Relaxed surfaces of TaBeCo6 (Fm-3m)

Miller indices refer to the conventional cell with roughly a = 7.1 Å. A slab's termination, or an adsorbate's site, needn't be the most stable one. Unless it was free, the lattice is the bulk crystal's, which may come from another functional.

A (111) slab (2 Be, 12 Co and 2 Ta atoms, net moment 14.2 μB), relaxed in RPBE with the first 8 atoms held:
16
Lattice="5.0979 0 0 -2.549 4.4149 0 0 0 21.1437" pbc="T T F"
Co 1.274 0.736 9.531
Co 3.823 0.736 9.531
Ta 0 2.943 9.531
Co 2.549 2.943 9.531
Be 0 0 11.612
Co 2.549 0 11.612
Co -1.274 2.207 11.612
Co 1.274 2.207 11.612
Co 0 1.428 7.474
Co -1.312 3.701 7.474
Co 1.312 3.701 7.474
Be 2.549 1.472 7.716
Co 0 1.448 13.58
Co -1.295 3.691 13.58
Co 1.295 3.691 13.58
Ta 2.549 1.472 13.745

A (111) slab (2 Be, 12 Co and 2 Ta atoms, net moment 14.2 μB), relaxed in RPBE with the first 8 atoms held:
16
Lattice="5.0979 0 0 -2.549 4.4149 0 0 0 21.1437" pbc="T T F"
Co 0 1.428 6.224
Co -1.312 3.701 6.224
Co 1.312 3.701 6.224
Be 2.549 1.472 6.466
Co 1.274 0.736 8.281
Co 3.823 0.736 8.281
Ta 0 2.943 8.281
Co 2.549 2.943 8.281
Be 0 0 10.241
Co 2.549 0.027 10.394
Co 1.298 2.194 10.394
Co 3.8 2.194 10.394
Co 0 1.44 12.333
Co -1.302 3.695 12.333
Co 1.302 3.695 12.333
Ta 2.549 1.472 12.541

A (111) slab (2 Be, 12 Co and 2 Ta atoms, net moment 14.2 μB), relaxed in RPBE with the first 8 atoms held:
16
Lattice="5.0979 0 0 -2.549 4.4149 0 0 0 21.1437" pbc="T T F"
Ta 2.549 1.472 6.148
Co 0 1.448 6.314
Co -1.295 3.691 6.314
Co 1.295 3.691 6.314
Be 0 0 8.281
Co 2.549 0 8.281
Co -1.274 2.207 8.281
Co 1.274 2.207 8.281
Co 1.254 0.724 10.351
Co 3.844 0.724 10.351
Ta 0 2.943 10.411
Co 2.549 2.967 10.351
Be 2.549 1.472 12.158
Co 0 1.424 12.435
Co -1.316 3.703 12.435
Co 1.316 3.703 12.435

A (111) slab with H added as an adsorbate (2 Be, 12 Co, 1 H and 2 Ta atoms, net moment 14.1 μB), relaxed in RPBE with the first 8 atoms held:
17
Lattice="5.0979 0 0 -2.549 4.4149 0 0 0 21.1437" pbc="T T F"
Ta 2.549 1.472 6.148
Co 0 1.448 6.314
Co -1.295 3.691 6.314
Co 1.295 3.691 6.314
Be 0 0 8.281
Co 2.549 0 8.281
Co -1.274 2.207 8.281
Co 1.274 2.207 8.281
Co 1.25 0.722 10.352
Co 3.848 0.722 10.352
Ta 0 2.943 10.392
Co 2.549 2.971 10.352
Be 2.55 1.471 12.127
Co 0 1.425 12.439
Co -1.315 3.702 12.439
Co 1.315 3.702 12.439
H 0 2.943 13.356

A (111) slab with H added as an adsorbate (2 Be, 12 Co, 1 H and 2 Ta atoms, net moment 13.5 μB), relaxed in RPBE with the first 8 atoms held:
17
Lattice="5.0979 0 0 -2.549 4.4149 0 0 0 21.1437" pbc="T T F"
Co 0 1.428 6.224
Co -1.312 3.701 6.224
Co 1.312 3.701 6.224
Be 2.549 1.472 6.466
Co 1.274 0.736 8.281
Co 3.823 0.736 8.281
Ta 0 2.943 8.281
Co 2.549 2.943 8.281
Be 0 0 10.225
Co 2.549 0.019 10.394
Co 1.291 2.198 10.394
Co 3.807 2.198 10.394
Co 0 1.453 12.355
Co -1.291 3.688 12.355
Co 1.291 3.688 12.355
Ta 2.549 1.472 12.487
H 0 0 13.337

A (111) slab with H added as an adsorbate (2 Be, 12 Co, 1 H and 2 Ta atoms, net moment 13.4 μB), relaxed in RPBE with the first 8 atoms held:
17
Lattice="5.0979 0 0 -2.549 4.4149 0 0 0 21.1437" pbc="T T F"
Co 0 1.428 6.224
Co -1.312 3.701 6.224
Co 1.312 3.701 6.224
Be 2.549 1.472 6.466
Co 1.274 0.736 8.281
Co 3.823 0.736 8.281
Ta 0 2.943 8.281
Co 2.549 2.943 8.281
Be 2.549 4.413 10.237
Co 2.549 0.011 10.397
Co 1.302 2.205 10.386
Co 3.796 2.205 10.386
Co 0 1.446 12.287
Co -1.289 3.703 12.357
Co 1.289 3.703 12.357
Ta 2.549 1.465 12.501
H 2.549 3.356 13.467

A (111) slab with N added as an adsorbate (2 Be, 12 Co, 1 N and 2 Ta atoms, net moment 10.3 μB), relaxed in RPBE with the first 8 atoms held:
17
Lattice="5.0979 0 0 -2.549 4.4149 0 0 0 21.1437" pbc="T T F"
Ta 2.549 1.472 6.148
Co 0 1.448 6.314
Co -1.295 3.691 6.314
Co 1.295 3.691 6.314
Be 0 0 8.281
Co 2.549 0 8.281
Co -1.274 2.207 8.281
Co 1.274 2.207 8.281
Co 1.244 0.718 10.312
Co 3.854 0.718 10.312
Co 2.549 2.979 10.312
Ta 0 2.943 10.415
Be 2.549 1.472 12.039
Co 0 1.428 12.454
Co -1.312 3.701 12.454
Co 1.312 3.701 12.454
N 0 2.943 13.328
